Relaxed point defects in PbHf2GeO8 (I-42m)

Each is one defect in a periodic cell, named by the atoms that it adds and removes. Nearby atoms may have rearranged, and its site needn't be the most stable one. Unless it was free, the lattice is the bulk crystal's, which may come from another functional.

Pb in place of one O atom (Ge5Hf10O39Pb6, charge +2), loosely relaxed in r2SCAN:
60
Lattice="-7.5411 -2.5137 5.3517 -7.5411 -2.5137 -5.3517 2.5137 -7.5411 5.3517" pbc="T T T"
O -8.45 -3.438 -3.499
Hf -4.75 -2.57 -2.926
Hf -7.497 -5.064 -2.746
O -6.025 -3.838 -1.824
O -11.129 -4.045 -1.718
O -6.481 -6.305 -1.115
O -3.517 -3.543 -1.076
O -8.71 -3.626 -0.866
Pb -10.125 -5.238 -0.175
Ge -7.458 -7.415 -0.089
Pb -5 -4.927 -0.117
Pb -4.996 -10.035 0.027
Ge -2.514 -2.51 0.032
Ge -8.16 -3.076 0.724
O -6.311 -8.397 0.872
O -13.558 -6.454 0.945
O -3.641 -6.484 0.919
O -8.527 -6.367 0.888
O -1.424 -3.601 0.951
O -6.464 -3.458 0.968
O -3.438 -1.479 1.141
O -10.902 -6.182 1.605
O -6.125 -5.838 1.621
O -4.045 -3.999 1.637
O -1.174 -6.174 1.679
O -8.803 -8.906 1.833
O -9.06 -3.982 1.94
O -3.943 -9.009 2.013
Hf -5.123 -7.328 2.38
Hf -2.612 -5.071 2.592
Hf -10.008 -7.598 2.711
Hf -5.054 -2.517 2.654
Hf -7.533 -10.141 2.755
Hf -7.515 -5.072 2.851
O -1.54 -3.513 3.43
O -1.48 -8.652 3.533
O -3.67 -6.534 3.478
O -11.499 -8.557 3.627
O -6.371 -8.565 3.556
O -8.544 -6.587 3.603
O -6.527 -3.514 3.6
O -0.948 -5.959 4.248
O -6.166 -6.063 4.304
O -3.984 -4.095 4.253
Pb -4.222 -9.224 4.375
O -8.918 -9.072 4.378
O -8.958 -3.96 4.446
O -11.136 -11.117 4.469
Pb -7.574 -7.57 5.344
Ge -5.038 -5.098 5.317
Ge -10.013 -10.075 5.401
Pb -2.339 -7.375 5.497
O -8.99 -11.285 6.263
O -6.199 -8.987 6.442
O -4.087 -6.091 6.432
O -6.558 -6.574 7.049
O -3.564 -8.568 7.238
Hf -5.005 -7.507 8.043
Hf -7.644 -9.897 8.211
O -6.014 -9.005 8.989

Pb in place of one O atom (Ge5Hf10O39Pb6, charge +4), loosely relaxed in r2SCAN:
60
Lattice="-7.5411 -2.5137 5.3517 -7.5411 -2.5137 -5.3517 2.5137 -7.5411 5.3517" pbc="T T T"
O -8.481 -3.466 -3.479
Hf -4.749 -2.57 -2.924
Hf -7.509 -5.093 -2.743
O -11.1 -4.088 -1.781
O -6.038 -3.845 -1.821
O -6.483 -6.341 -1.115
O -3.519 -3.509 -1.115
O -8.724 -3.61 -0.835
Pb -10.128 -5.248 -0.188
Pb -4.998 -4.939 -0.127
Pb -5.004 -10.034 0.036
Ge -7.448 -7.416 -0.039
Ge -2.521 -2.499 0.021
Ge -8.215 -3.094 0.786
O -6.307 -8.412 0.925
O -3.605 -6.485 0.945
O -13.52 -6.435 0.942
O -8.516 -6.358 0.938
O -1.423 -3.564 0.968
O -6.522 -3.498 1.017
O -3.536 -1.393 1.02
O -10.926 -6.194 1.576
O -6.073 -5.852 1.625
O -4.026 -3.962 1.606
O -8.881 -8.958 1.784
O -1.1 -6.09 1.772
O -3.959 -9.037 2
O -9.106 -3.997 1.982
Hf -5.092 -7.328 2.411
Hf -2.616 -5.051 2.598
Hf -5.079 -2.517 2.619
Hf -9.983 -7.565 2.704
Hf -7.541 -10.118 2.759
Hf -7.485 -5.078 2.83
O -1.504 -3.57 3.475
O -6.374 -8.566 3.568
O -1.629 -8.556 3.647
O -11.526 -8.523 3.558
O -8.52 -6.581 3.629
O -3.547 -6.633 3.556
O -6.547 -3.489 3.601
O -3.978 -4.108 4.21
Pb -4.318 -9.36 4.341
O -6.116 -6.071 4.261
O -11.132 -11.105 4.399
O -8.916 -9.07 4.382
O -0.992 -6.042 4.397
O -9 -3.907 4.451
Ge -5.03 -5.089 5.299
Ge -10.023 -10.087 5.377
Pb -7.564 -7.567 5.365
Pb -2.352 -7.37 5.47
O -8.993 -11.248 6.305
O -3.956 -6.141 6.291
O -6.177 -8.977 6.467
O -6.469 -6.514 7
O -3.492 -8.501 7.094
Hf -5.001 -7.531 8.02
Hf -7.648 -9.912 8.259
O -6.043 -8.972 8.996

Pb in place of one O atom (Ge5Hf10O39Pb6, charge +6), loosely relaxed in r2SCAN:
60
Lattice="-7.5411 -2.5137 5.3517 -7.5411 -2.5137 -5.3517 2.5137 -7.5411 5.3517" pbc="T T T"
O -8.542 -3.495 -3.551
Hf -4.99 -2.582 -2.805
Hf -7.521 -5.012 -2.655
O -11.103 -4.035 -1.717
O -6.1 -3.841 -1.721
O -3.5 -3.562 -1.056
O -6.41 -6.406 -1.049
O -8.673 -3.694 -0.951
Ge -7.566 -7.386 -0.091
Pb -10.131 -5.17 -0.077
Pb -4.982 -4.874 -0.089
Ge -2.537 -2.524 0.036
Ge -7.955 -3.062 0.518
O -6.466 -8.504 0.831
O -3.521 -6.475 0.863
O -8.643 -6.471 1.02
O -6.317 -3.385 0.964
O -13.697 -6.47 1.066
O -1.558 -3.539 1.136
O -3.537 -1.523 1.13
O -3.876 -9.073 1.536
O -11.108 -6.159 1.636
O -6.112 -5.901 1.613
O -4.056 -4.036 1.757
O -8.876 -3.928 1.793
O -1.096 -6.089 1.892
O -8.897 -9.017 1.953
Hf -5.009 -7.509 1.986
Hf -5.06 -2.476 2.611
Hf -9.991 -7.483 2.705
Hf -2.634 -5.05 2.743
Hf -7.454 -5.111 2.826
Hf -7.412 -10.093 2.877
O -6.048 -8.567 3.46
O -3.704 -6.806 3.469
O -11.507 -8.474 3.551
O -1.432 -3.652 3.647
O -6.48 -3.549 3.646
O -1.69 -8.594 3.702
O -8.513 -6.567 3.696
O -11.108 -11.058 4.246
O -3.949 -4.056 4.273
O -8.807 -9.059 4.447
O -1.062 -6.089 4.367
O -9.09 -3.952 4.374
O -6.183 -6.012 4.484
Pb -4.889 -7.723 5.003
Ge -9.971 -10.153 5.321
Pb -7.599 -2.557 5.29
Ge -5.088 -4.854 5.369
Pb -7.873 -7.49 5.568
Pb -2.043 -7.471 5.59
O -6.113 -8.976 6.207
O -4.033 -6.111 6.184
O -8.87 -11.147 6.387
O -3.581 -8.437 6.913
O -6.552 -6.596 7.117
Hf -7.681 -10.11 8.146
Hf -5.038 -7.488 8.191
O -6.066 -9.087 8.877

Pb in place of one O atom (Ge5Hf10O39Pb6, charge -2), loosely relaxed in r2SCAN:
60
Lattice="-7.5411 -2.5137 5.3517 -7.5411 -2.5137 -5.3517 2.5137 -7.5411 5.3517" pbc="T T T"
Pb -7.478 -2.509 -5.284
O -8.448 -3.533 -3.562
Hf -7.534 -5.128 -2.654
Hf -4.891 -2.577 -2.703
O -11.096 -3.985 -1.687
O -6.092 -3.968 -1.727
O -8.597 -3.848 -1.048
O -6.477 -6.428 -0.938
O -3.753 -3.371 -0.862
Ge -7.428 -2.752 -0.197
Ge -7.557 -7.578 -0.081
Pb -10.016 -5.073 0.026
Pb -5.062 -4.923 0.028
Ge -2.488 -2.499 0.037
O -6.315 -8.516 0.825
O -8.752 -6.667 0.846
O -3.754 -6.451 0.916
O -13.534 -6.371 1.044
O -6.525 -3.672 1.094
O -1.563 -3.576 1.104
O -3.433 -1.494 1.167
O -1.378 -6.34 1.598
O -8.745 -9.009 1.668
O -6.26 -6.052 1.674
O -10.988 -6.049 1.787
O -4.091 -4.023 1.806
O -9.08 -4.207 1.875
O -3.933 -9.014 1.954
Hf -5.098 -7.463 2.398
Hf -9.969 -7.657 2.515
Hf -2.572 -5.054 2.648
Hf -7.492 -10.156 2.709
Hf -4.989 -2.442 2.696
Hf -7.494 -4.938 2.798
O -6.391 -8.625 3.408
O -1.326 -8.642 3.449
O -3.702 -6.478 3.466
O -8.708 -6.446 3.469
O -11.541 -8.342 3.633
O -1.453 -3.667 3.568
O -6.503 -3.349 3.635
O -0.929 -6.088 4.122
O -9.123 -9.095 4.191
O -6.145 -5.748 4.342
O -3.932 -3.845 4.298
O -8.867 -4.011 4.481
O -11.193 -10.966 4.579
Pb -2.212 -7.581 5.245
Pb -7.808 -7.548 5.25
Ge -4.97 -4.837 5.327
Pb -5.004 -7.749 5.446
Ge -9.973 -9.968 5.51
O -6.343 -9.526 6.221
O -9.03 -11.285 6.279
O -3.814 -5.804 6.277
O -3.633 -8.479 7.344
O -6.361 -6.565 7.28
Hf -7.458 -10.034 7.872
Hf -4.967 -7.482 8.446
O -6.031 -9.089 8.944

Pb in place of one O atom (Ge5Hf10O39Pb6, charge +3, atomic moments summing to 0.9 μB), loosely relaxed in r2SCAN:
60
Lattice="-7.5411 -2.5137 5.3517 -7.5411 -2.5137 -5.3517 2.5137 -7.5411 5.3517" pbc="T T T"
O -8.47 -3.455 -3.489
Hf -4.752 -2.568 -2.927
Hf -7.501 -5.079 -2.748
O -11.104 -4.07 -1.755
O -6.037 -3.838 -1.827
O -6.486 -6.322 -1.111
O -3.521 -3.526 -1.098
O -8.708 -3.616 -0.849
Pb -10.122 -5.241 -0.178
Ge -7.459 -7.418 -0.063
Pb -5.001 -4.927 -0.126
Pb -5.003 -10.037 0.037
Ge -2.517 -2.511 0.028
Ge -8.173 -3.083 0.755
O -6.311 -8.4 0.9
O -3.628 -6.482 0.925
O -13.541 -6.447 0.94
O -8.522 -6.364 0.92
O -1.422 -3.585 0.964
O -6.469 -3.452 0.976
O -3.487 -1.434 1.075
O -10.915 -6.186 1.593
O -6.101 -5.832 1.626
O -4.032 -3.976 1.619
O -1.131 -6.125 1.724
O -8.846 -8.935 1.805
O -3.954 -9.023 2.002
O -9.079 -3.991 1.963
Hf -5.108 -7.323 2.392
Hf -2.615 -5.059 2.594
Hf -5.069 -2.522 2.644
Hf -9.999 -7.584 2.704
Hf -7.537 -10.125 2.754
Hf -7.511 -5.083 2.852
O -3.607 -6.581 3.504
O -1.513 -3.548 3.457
O -6.372 -8.566 3.562
O -1.554 -8.604 3.573
O -11.518 -8.537 3.589
O -8.536 -6.596 3.62
O -6.544 -3.504 3.598
O -3.983 -4.098 4.23
Pb -4.272 -9.287 4.345
O -6.141 -6.072 4.283
O -0.977 -6.01 4.333
O -11.136 -11.117 4.439
O -8.916 -9.078 4.38
O -8.973 -3.948 4.447
Ge -5.036 -5.093 5.305
Ge -10.023 -10.083 5.388
Pb -7.567 -7.571 5.357
Pb -2.349 -7.377 5.489
O -8.987 -11.264 6.278
O -4.018 -6.113 6.359
O -6.182 -8.981 6.461
O -6.509 -6.543 7.024
O -3.524 -8.527 7.193
Hf -5.008 -7.521 8.044
Hf -7.648 -9.908 8.231
O -6.034 -8.99 9.002

Pb in place of one O atom (Ge5Hf10O39Pb6, charge +5, atomic moments summing to 0.9 μB), loosely relaxed in r2SCAN:
60
Lattice="-7.5411 -2.5137 5.3517 -7.5411 -2.5137 -5.3517 2.5137 -7.5411 5.3517" pbc="T T T"
O -8.51 -3.466 -3.529
Hf -4.985 -2.566 -2.829
Hf -7.53 -5.033 -2.678
O -6.099 -3.861 -1.798
O -11.098 -4.076 -1.664
O -6.441 -6.353 -1.083
O -3.527 -3.533 -1.065
O -8.688 -3.663 -0.886
Ge -7.614 -7.351 -0.168
Pb -10.155 -5.209 -0.063
Pb -5.014 -4.843 -0.139
Ge -2.52 -2.564 0.06
Ge -7.957 -3.054 0.598
O -6.454 -8.414 0.745
O -3.577 -6.45 0.831
O -6.23 -3.166 0.783
O -8.671 -6.487 1.011
O -13.639 -6.447 0.965
O -1.483 -3.568 1.108
O -3.462 -1.514 1.17
O -11.099 -6.184 1.646
O -6.191 -5.752 1.579
O -3.979 -9.04 1.733
O -4.018 -4.01 1.688
O -1.064 -6.098 1.85
O -8.895 -3.924 1.841
O -8.83 -8.972 1.992
Hf -5.126 -7.398 1.987
Hf -10.007 -7.497 2.722
Hf -2.625 -5.058 2.679
Hf -5.035 -2.533 2.656
Hf -7.426 -10.134 2.903
Hf -7.525 -5.13 2.921
O -3.766 -6.64 3.343
O -6.244 -8.493 3.442
O -11.514 -8.502 3.538
O -6.555 -3.511 3.554
O -1.736 -8.577 3.731
O -8.591 -6.584 3.748
O -1.428 -3.667 3.657
O -3.982 -4.101 4.266
O -11.136 -11.102 4.387
O -6.22 -6.056 4.417
O -1.096 -6.111 4.365
O -9.077 -3.97 4.401
O -8.783 -9.104 4.493
Pb -4.551 -8.172 4.752
Ge -5.08 -5.021 5.345
Ge -9.982 -10.131 5.374
Pb -7.686 -7.51 5.51
Pb -2.043 -7.458 5.692
O -4.06 -6.274 6.166
O -6.001 -8.907 6.272
O -8.926 -11.176 6.438
O -6.528 -6.54 7.105
O -3.419 -8.419 7.2
Hf -5.026 -7.51 8.107
Hf -7.719 -10.095 8.2
O -6.098 -9.061 8.876
Pb -5.066 -10.066 10.665

Pb in place of one O atom (Ge5Hf10O39Pb6, charge -1, atomic moments summing to 0.8 μB), loosely relaxed in r2SCAN:
60
Lattice="-7.5411 -2.5137 5.3517 -7.5411 -2.5137 -5.3517 2.5137 -7.5411 5.3517" pbc="T T T"
O -8.459 -3.513 -3.561
Hf -7.527 -5.119 -2.675
Hf -4.885 -2.564 -2.721
O -11.115 -4.022 -1.672
O -6.185 -3.806 -1.634
O -8.65 -3.874 -1.057
O -6.488 -6.351 -0.972
O -3.742 -3.354 -0.867
Ge -7.552 -7.529 -0.123
Ge -7.554 -2.843 -0.119
Pb -10.051 -5.119 0.017
Pb -5.038 -4.887 0.025
Pb -4.98 -10.035 0.077
Ge -2.478 -2.501 0.058
O -6.287 -8.436 0.778
O -8.756 -6.667 0.841
O -3.74 -6.435 0.91
O -13.571 -6.408 1.083
O -6.462 -3.556 1.099
O -1.522 -3.562 1.111
O -3.423 -1.503 1.195
O -1.371 -6.364 1.598
O -8.719 -9.005 1.673
O -6.254 -5.974 1.666
O -11.015 -6.097 1.766
O -9.041 -4.202 1.832
O -4.074 -4.022 1.81
O -3.935 -9.004 1.943
Hf -5.117 -7.445 2.357
Hf -9.953 -7.666 2.515
Hf -7.516 -10.178 2.734
Hf -2.574 -5.079 2.653
Hf -5.014 -2.454 2.699
Hf -7.516 -4.946 2.833
O -6.354 -8.66 3.386
O -1.318 -8.644 3.43
O -3.689 -6.522 3.451
O -8.716 -6.445 3.479
O -11.556 -8.302 3.625
O -1.447 -3.669 3.555
O -6.49 -3.392 3.685
O -0.911 -6.084 4.11
O -9.131 -9.113 4.181
O -6.1 -5.817 4.343
O -3.93 -3.896 4.308
O -8.894 -3.991 4.47
O -11.199 -10.976 4.576
Pb -7.784 -7.568 5.266
Pb -2.136 -7.582 5.261
Pb -4.95 -7.761 5.397
Ge -4.993 -4.843 5.354
Ge -9.975 -9.983 5.512
O -6.353 -9.523 6.213
O -9.031 -11.309 6.277
O -3.861 -5.873 6.282
O -6.335 -6.569 7.257
O -3.633 -8.465 7.356
Hf -7.454 -10.047 7.881
Hf -4.961 -7.466 8.453
O -6.022 -9.085 8.922

Ge in place of one O atom (Ge6Hf10O39Pb5, charge +2), loosely relaxed in r2SCAN:
60
Lattice="-7.5411 -2.5137 5.3517 -7.5411 -2.5137 -5.3517 2.5137 -7.5411 5.3517" pbc="T T T"
O -8.347 -3.303 -3.208
Hf -7.495 -5.191 -2.721
Hf -4.679 -2.507 -2.746
O -6.079 -3.838 -1.838
O -11.176 -4.037 -1.691
O -6.519 -6.338 -1.087
O -3.561 -3.503 -1.023
O -8.729 -3.678 -0.736
Ge -7.512 -7.503 -0.085
Pb -10.093 -5.159 -0.092
Pb -4.992 -4.946 -0.057
Ge -2.473 -2.511 0.024
Ge -7.797 -2.762 0.556
O -6.32 -8.438 0.906
O -8.571 -6.459 0.925
O -13.632 -6.452 0.953
O -3.678 -6.536 0.977
O -1.306 -3.509 0.962
O -6.212 -3.42 0.972
O -3.31 -1.43 1.14
O -6.151 -5.829 1.645
O -8.965 -8.987 1.668
O -10.908 -6.091 1.672
O -3.9 -4.007 1.663
O -8.801 -3.761 1.809
O -3.964 -8.996 2.287
Hf -5.14 -7.238 2.508
Hf -10.025 -7.632 2.603
Hf -7.758 -10.136 2.673
Hf -2.532 -5.078 2.666
Hf -5.018 -2.62 2.677
Hf -7.586 -5.031 2.81
O -6.422 -8.623 3.494
O -3.678 -6.438 3.531
O -1.541 -3.512 3.477
Ge -4.931 -9.924 3.58
O -1.234 -8.64 3.555
O -11.533 -8.495 3.634
O -8.564 -6.605 3.577
O -6.501 -3.551 3.608
O -0.99 -6.009 4.205
O -8.963 -9.075 4.311
O -6.13 -6.102 4.294
O -3.991 -4.014 4.315
O -11.166 -11.094 4.53
O -8.848 -4.017 4.45
Pb -12.535 -12.544 5.344
Pb -2.629 -7.674 5.335
Pb -7.558 -7.564 5.31
Ge -5.046 -5.065 5.333
Ge -10.014 -10.049 5.422
O -9.042 -11.238 6.354
O -4.034 -6.034 6.423
O -6.174 -8.867 6.452
O -8.708 -8.645 6.948
O -6.49 -6.555 7.034
O -3.572 -8.618 7.337
Hf -7.551 -9.853 8.087
Hf -4.994 -7.501 8.073
O -6.016 -8.978 9.006

Ge in place of one O atom (Ge6Hf10O39Pb5, charge +4), loosely relaxed in r2SCAN:
60
Lattice="-7.5411 -2.5137 5.3517 -7.5411 -2.5137 -5.3517 2.5137 -7.5411 5.3517" pbc="T T T"
O -8.588 -3.514 -3.203
Hf -7.485 -5.286 -2.788
Hf -4.81 -2.608 -2.745
Ge -7.662 -2.556 -1.992
O -6.264 -3.763 -1.793
O -11.062 -4.108 -1.662
O -6.511 -6.343 -1.122
O -3.611 -3.559 -1.038
O -8.526 -3.455 -0.647
Ge -7.526 -7.411 -0.056
Pb -10.08 -5.15 -0.088
Pb -5.016 -4.964 -0.032
Ge -2.544 -2.576 0.06
O -6.023 -3.133 0.77
Ge -7.735 -2.759 0.807
O -8.507 -6.266 0.948
O -1.28 -3.496 0.943
O -6.366 -8.23 0.986
O -3.641 -6.572 1.041
O -13.476 -6.56 1.109
O -3.43 -1.387 1.064
O -8.988 -8.875 1.636
O -10.836 -6.027 1.741
O -6.086 -5.674 1.701
O -3.808 -4.005 1.658
O -8.868 -3.704 1.797
O -4.063 -9.03 2.404
Hf -5.175 -7.233 2.524
Hf -7.867 -10.106 2.658
Hf -10.067 -7.587 2.706
Hf -2.513 -5.133 2.689
Hf -4.969 -2.646 2.654
Hf -7.683 -5.095 2.851
O -6.544 -3.56 3.407
O -6.393 -8.726 3.492
O -1.493 -3.6 3.549
O -11.612 -8.455 3.61
O -8.503 -6.733 3.639
O -3.577 -6.585 3.632
O -1.718 -8.586 3.766
O -9.173 -4.12 4.209
O -11.115 -11.023 4.323
O -6.127 -6.106 4.264
O -3.994 -4.052 4.292
O -8.958 -9.123 4.354
O -1.014 -6.092 4.378
Ge -5.047 -5.087 5.325
Ge -10.058 -10.109 5.404
Pb -7.481 -7.658 5.359
Pb -2.572 -7.493 5.424
O -5.504 -8.587 6.031
O -9.107 -11.254 6.441
O -3.956 -6.068 6.366
O -6.463 -6.629 6.992
O -8.546 -8.669 7.067
O -3.245 -8.413 7.269
Hf -4.934 -7.548 8.014
Hf -7.697 -10.053 8.291
O -6.111 -8.984 8.718
Pb -5.045 -10.028 10.634

Ge in place of one O atom (Ge6Hf10O39Pb5, charge +6), loosely relaxed in r2SCAN:
60
Lattice="-7.5411 -2.5137 5.3517 -7.5411 -2.5137 -5.3517 2.5137 -7.5411 5.3517" pbc="T T T"
O -8.51 -3.425 -3.358
Hf -7.532 -5.284 -2.782
Hf -4.714 -2.495 -2.7
Ge -7.57 -2.554 -2.062
O -6.181 -3.782 -1.907
O -11.074 -4.118 -1.679
O -6.52 -6.343 -1.113
O -3.574 -3.492 -1.066
O -8.508 -3.525 -0.774
Pb -10.105 -5.195 -0.083
Pb -5.006 -4.949 -0.069
Ge -7.472 -7.456 -0.028
Ge -2.542 -2.544 0.1
O -6.085 -3.127 0.703
Ge -7.821 -2.875 0.749
O -6.239 -8.378 0.915
O -13.685 -6.457 0.871
O -3.619 -6.541 1.048
O -8.515 -6.363 0.988
O -1.318 -3.508 0.992
O -3.474 -1.369 1.093
O -3.861 -3.977 1.607
O -8.966 -8.905 1.699
O -10.946 -6.092 1.673
O -6.086 -5.722 1.678
O -1.031 -6.053 1.755
O -8.909 -3.852 1.809
O -3.986 -9.019 2.307
Hf -5.106 -7.24 2.52
Hf -4.996 -2.603 2.615
Hf -7.819 -10.107 2.717
Hf -10.078 -7.578 2.683
Hf -2.569 -5.093 2.697
Hf -7.642 -5.15 2.847
O -6.606 -3.5 3.396
O -6.283 -8.718 3.532
O -11.571 -8.496 3.635
O -1.54 -3.561 3.553
O -8.549 -6.716 3.663
O -3.549 -6.624 3.655
O -1.577 -8.505 3.757
O -6.133 -6.131 4.238
O -4.031 -4.065 4.241
O -8.918 -9.147 4.388
O -1.01 -6.059 4.386
O -9.008 -4.026 4.404
O -11.122 -11.126 4.46
Pb -7.538 -2.528 5.228
Ge -5.081 -5.081 5.294
Ge -10.034 -10.101 5.448
Pb -7.527 -7.615 5.37
Pb -2.485 -7.434 5.448
O -3.978 -6.051 6.346
O -5.954 -8.82 6.387
O -9.003 -11.193 6.461
O -6.42 -6.548 6.97
O -3.365 -8.416 7.23
Hf -4.987 -7.526 8.034
Hf -7.644 -9.945 8.208
O -6.052 -8.995 8.951

Ge in place of one O atom (Ge6Hf10O39Pb5, charge -2), loosely relaxed in r2SCAN:
60
Lattice="-7.5411 -2.5137 5.3517 -7.5411 -2.5137 -5.3517 2.5137 -7.5411 5.3517" pbc="T T T"
O -8.48 -3.489 -3.602
Hf -4.85 -2.521 -2.783
Hf -7.645 -5.11 -2.722
O -11.111 -3.999 -1.722
O -6.176 -3.833 -1.721
O -8.677 -3.812 -1.062
O -6.496 -6.408 -0.977
O -3.707 -3.463 -0.933
Ge -7.22 -2.995 -0.456
Ge -7.497 -7.569 -0.016
Pb -10.064 -5.111 -0.016
Pb -4.964 -5.066 0.024
Ge -2.517 -2.476 -0.013
Pb -4.94 -10.008 0.085
O -8.634 -6.527 0.888
O -6.353 -8.517 1
O -3.676 -6.503 0.981
O -13.527 -6.37 0.982
O -6.435 -3.761 0.956
O -1.511 -3.498 1.059
O -3.48 -1.504 1.125
O -1.283 -6.394 1.639
O -8.812 -8.963 1.673
O -6.179 -6.063 1.696
O -9.054 -4.002 1.731
O -10.943 -6.048 1.76
O -4.032 -4.053 1.773
O -3.972 -8.986 2.098
Hf -10.005 -7.641 2.571
Hf -5.131 -7.428 2.639
Hf -2.52 -5.104 2.611
Hf -7.544 -10.123 2.672
Hf -7.552 -4.955 2.685
Hf -4.98 -2.51 2.667
O -6.386 -8.74 3.542
O -1.337 -8.638 3.455
O -8.698 -6.419 3.467
O -3.646 -6.41 3.515
O -1.527 -3.63 3.542
O -6.582 -3.37 3.524
O -11.612 -8.42 3.578
O -9.128 -9.07 4.201
O -0.96 -6.028 4.197
O -6.127 -5.839 4.23
O -4.018 -3.87 4.319
O -8.941 -3.947 4.401
O -11.218 -10.973 4.5
Pb -7.648 -7.486 5.285
Pb -2.35 -7.491 5.265
Ge -5.002 -4.995 5.32
Ge -9.987 -10.01 5.448
Ge -4.948 -8.31 5.52
O -9.15 -11.38 6.223
O -3.839 -5.867 6.328
O -6.115 -8.964 6.783
O -3.641 -8.557 7.247
O -6.374 -6.364 7.212
Hf -7.418 -9.989 8.049
Hf -5.096 -7.541 8.261
O -6.095 -8.98 9.215

Ge in place of one O atom (Ge6Hf10O39Pb5, charge -4), loosely relaxed in r2SCAN:
60
Lattice="-7.5411 -2.5137 5.3517 -7.5411 -2.5137 -5.3517 2.5137 -7.5411 5.3517" pbc="T T T"
O -8.564 -3.575 -3.549
Hf -7.572 -5.062 -2.703
Hf -4.835 -2.555 -2.721
O -11.006 -4.047 -1.742
O -6.142 -3.871 -1.66
O -8.611 -3.822 -1.017
O -6.437 -6.352 -0.932
O -3.757 -3.36 -0.878
Ge -7.179 -2.942 -0.456
Ge -7.47 -7.553 -0.078
Pb -10.043 -5.089 0.016
Ge -2.5 -2.414 -0.004
Pb -4.835 -9.914 0.113
Pb -4.951 -5.036 0.106
O -8.695 -6.642 0.845
O -3.853 -6.746 0.886
O -6.437 -3.713 0.974
O -6.502 -8.489 1.065
O -1.597 -3.519 1.072
O -3.544 -1.486 1.1
O -13.473 -6.552 1.199
O -1.388 -6.38 1.613
O -8.941 -9.085 1.684
O -6.198 -6.016 1.733
O -10.922 -6.071 1.764
O -9.075 -4.074 1.77
O -4.049 -4.043 1.84
O -3.948 -8.979 2.458
Hf -9.935 -7.627 2.556
Hf -5.023 -2.373 2.641
Hf -7.524 -10.097 2.656
Hf -5.153 -7.415 2.68
Hf -2.489 -5.016 2.654
Hf -7.52 -4.896 2.739
O -1.284 -8.607 3.386
O -8.667 -6.411 3.455
O -3.653 -6.349 3.485
O -6.459 -3.392 3.48
O -6.436 -8.706 3.563
O -11.558 -8.282 3.642
O -1.438 -3.626 3.582
O -10.952 -10.856 4.094
O -9.059 -9.028 4.218
O -0.932 -6.045 4.159
O -6.11 -5.824 4.288
O -8.925 -3.931 4.39
O -3.93 -3.937 4.424
Pb -2.386 -7.522 5.155
Pb -7.677 -7.458 5.305
Ge -9.981 -10.006 5.385
Ge -4.978 -5.015 5.406
Ge -5.011 -8.336 5.482
O -9.299 -11.456 6.168
O -6.325 -9.211 6.431
O -3.917 -6.002 6.452
O -3.814 -8.641 7.053
O -6.475 -6.521 7.262
Hf -7.387 -9.92 7.995
Hf -4.938 -7.384 8.222
O -6.051 -8.826 9.012

Ge in place of one O atom (Ge6Hf10O39Pb5, charge +5, atomic moments summing to 0.9 μB), loosely relaxed in r2SCAN:
60
Lattice="-7.5411 -2.5137 5.3517 -7.5411 -2.5137 -5.3517 2.5137 -7.5411 5.3517" pbc="T T T"
O -8.549 -3.462 -3.314
Hf -7.53 -5.288 -2.785
Hf -4.767 -2.557 -2.724
Ge -7.622 -2.549 -2.046
O -6.227 -3.779 -1.866
O -11.082 -4.114 -1.651
O -6.52 -6.355 -1.129
O -3.59 -3.532 -1.063
O -8.523 -3.473 -0.721
Pb -10.087 -5.176 -0.079
Pb -5.015 -4.96 -0.061
Ge -7.5 -7.445 -0.048
Ge -2.562 -2.582 0.106
O -6.06 -3.145 0.757
Ge -7.78 -2.794 0.766
O -6.262 -8.328 0.894
O -13.604 -6.457 0.937
O -8.493 -6.315 0.974
O -1.302 -3.515 0.978
O -3.61 -6.539 1.056
O -3.465 -1.388 1.099
O -3.814 -3.973 1.613
O -8.965 -8.875 1.67
O -10.912 -6.088 1.693
O -6.084 -5.708 1.687
O -8.888 -3.746 1.812
O -4.021 -9.023 2.337
Hf -5.124 -7.235 2.522
Hf -4.978 -2.638 2.648
Hf -7.858 -10.115 2.69
Hf -10.073 -7.586 2.705
Hf -2.536 -5.12 2.684
Hf -7.661 -5.126 2.836
O -6.586 -3.531 3.429
O -6.354 -8.714 3.467
O -11.575 -8.5 3.638
O -3.562 -6.606 3.642
O -1.516 -3.594 3.561
O -8.548 -6.696 3.66
O -1.669 -8.578 3.796
O -6.13 -6.115 4.233
O -4.011 -4.071 4.247
O -11.128 -11.104 4.448
O -8.944 -9.137 4.375
O -1.015 -6.093 4.392
O -9.093 -4.048 4.356
Ge -5.074 -5.077 5.302
Ge -10.041 -10.105 5.443
Pb -7.492 -7.634 5.358
Pb -2.547 -7.474 5.463
O -5.613 -8.626 6.116
O -3.983 -6.053 6.36
O -9.044 -11.206 6.487
O -6.43 -6.552 6.97
O -8.522 -8.623 7.102
O -3.294 -8.408 7.316
Hf -4.982 -7.525 8.018
Hf -7.713 -10.031 8.287
O -6.075 -9.016 8.81
Pb -5.045 -10.054 10.582
